Relaxed structures from a DFT study of Mg on Cu's site in Cu2O (Pn-3m)

They can include metastable forms, forms that only their symmetry keeps from distorting, and reference structures, such as a clean host or a free molecule. Many lattices were held, and may come from another functional. Learned potentials proposed many of the starting structures, and made any amorphous part.

A supercell with the defect (79 Cu, 1 Mg and 40 O atoms, charge +1), relaxed in r2SCAN:
120
Lattice="-8.494 4.247 8.494 8.494 -8.494 4.247 8.494 4.247 8.494" pbc="T T T"
Cu 2.093 0.035 2.095
O 3.133 -1.019 3.202
Cu 6.443 -6.39 4.069
Cu 4.241 -4.212 4.234
Cu -0.027 0.009 4.216
Cu 2.066 -2.066 4.289
Cu 4.213 0.043 4.26
Cu -2.113 2.028 4.309
O 5.362 -3.163 5.253
O 1.031 1.1 5.264
O 5.245 1.114 5.354
O -3.036 0.929 5.495
Cu -0.031 2.315 6.182
Cu 8.45 -6.362 6.317
Cu 6.369 -4.262 6.342
Cu 4.295 -2.078 6.297
Cu 2.085 0.046 6.373
Cu 6.361 0.033 6.359
Cu -4.21 2.09 6.354
Cu 4.158 2.106 6.489
Cu -0.005 -2.089 6.61
Cu -2.05 -0.133 6.697
O -5.332 3.239 7.284
O 7.369 -5.36 7.435
O 3.219 -1.033 7.374
O 7.469 -1.023 7.397
O 7.405 3.192 7.421
O -1.081 3.263 7.386
O 3.032 3.04 7.641
O -0.933 -1.112 7.929
Cu -0.018 0.707 7.857
Cu 10.615 -6.38 8.428
Cu 4.231 -4.265 8.401
Cu 2.289 -2.242 8.428
Cu 6.396 -2.105 8.428
Cu 8.464 -4.295 8.487
Cu 10.575 -2.167 8.531
Cu 4.271 -0.009 8.506
Cu 8.521 0.044 8.474
Cu 6.365 2.122 8.513
Cu -2.121 2.152 8.452
Cu 4.194 4.186 8.537
Cu -0.001 4.253 8.513
Cu 2.052 1.822 8.678
O 5.291 -3.176 9.441
O -3.23 1.134 9.539
O 9.584 1.133 9.519
O 9.558 -3.283 9.59
O 1.011 -2.931 9.607
O 0.941 0.573 9.635
O 5.33 1.042 9.598
Mg 0.008 -1.276 9.783
Cu 6.33 -4.218 10.543
Cu 2.074 -4.086 10.589
Cu 8.534 -2.153 10.634
Cu 4.334 -2.127 10.617
Cu 6.434 -0.003 10.646
Cu 10.58 0.048 10.624
Cu 0.025 1.909 10.596
Cu -4.304 2.186 10.606
Cu 8.49 2.155 10.6
Cu -2.055 4.205 10.571
Cu 6.369 4.272 10.565
Cu 10.568 -4.345 10.739
Cu 12.608 -2.131 10.689
Cu -2.29 0.059 10.725
Cu 2.388 0.054 10.714
Cu 4.259 2.093 10.675
Cu 2.174 4.205 10.695
O -1.01 -1.105 11.432
O -0.945 3.14 11.59
O 7.51 -1.058 11.712
O 11.588 -1.017 11.74
O 7.39 3.191 11.667
O 3.393 -1.06 11.79
O 3.253 3.178 11.784
Cu 4.242 -4.247 12.652
Cu 6.426 -2.142 12.745
Cu -0.065 -0.068 12.657
Cu -2.055 2.126 12.669
Cu 0.053 4.223 12.71
Cu 2.152 6.349 12.71
Cu 2.237 -2.112 12.772
Cu 10.59 -2.15 12.8
Cu 8.511 0.044 12.806
Cu 2.127 2.082 12.76
Cu 6.421 2.146 12.83
Cu -2.108 6.382 12.816
Cu 4.41 0.013 12.882
Cu 4.345 4.192 12.882
O 13.856 -3.167 13.675
O 1.056 -3.145 13.739
O 0.992 1.002 13.744
O 5.346 -3.25 13.758
O 1.07 5.324 13.794
O 9.577 -3.258 13.874
O 9.495 1.163 13.9
O 5.421 1.101 13.968
Cu 4.286 -2.178 14.82
Cu 12.784 -2.141 14.772
Cu 2.077 -0.038 14.809
Cu -0.008 2.113 14.827
Cu 8.543 -2.161 14.946
Cu 10.598 0.034 14.874
Cu 2.111 4.258 14.879
Cu 0 6.394 14.851
Cu 6.473 0.003 15.009
Cu 4.29 2.145 14.983
O 3.183 -1.1 15.832
O 11.687 -1.112 15.84
O 3.127 3.177 15.973
O 7.538 -1.078 16.055
Cu 2.123 6.444 16.904
Cu 4.146 -0.069 17.001
Cu 6.119 2.077 17.003
Cu 4.201 4.26 17.016
Cu 8.568 0.065 17.089
O 5.124 0.996 18.127
Cu 6.244 -0.057 19.141
Cu 8.485 -0.004 21.22
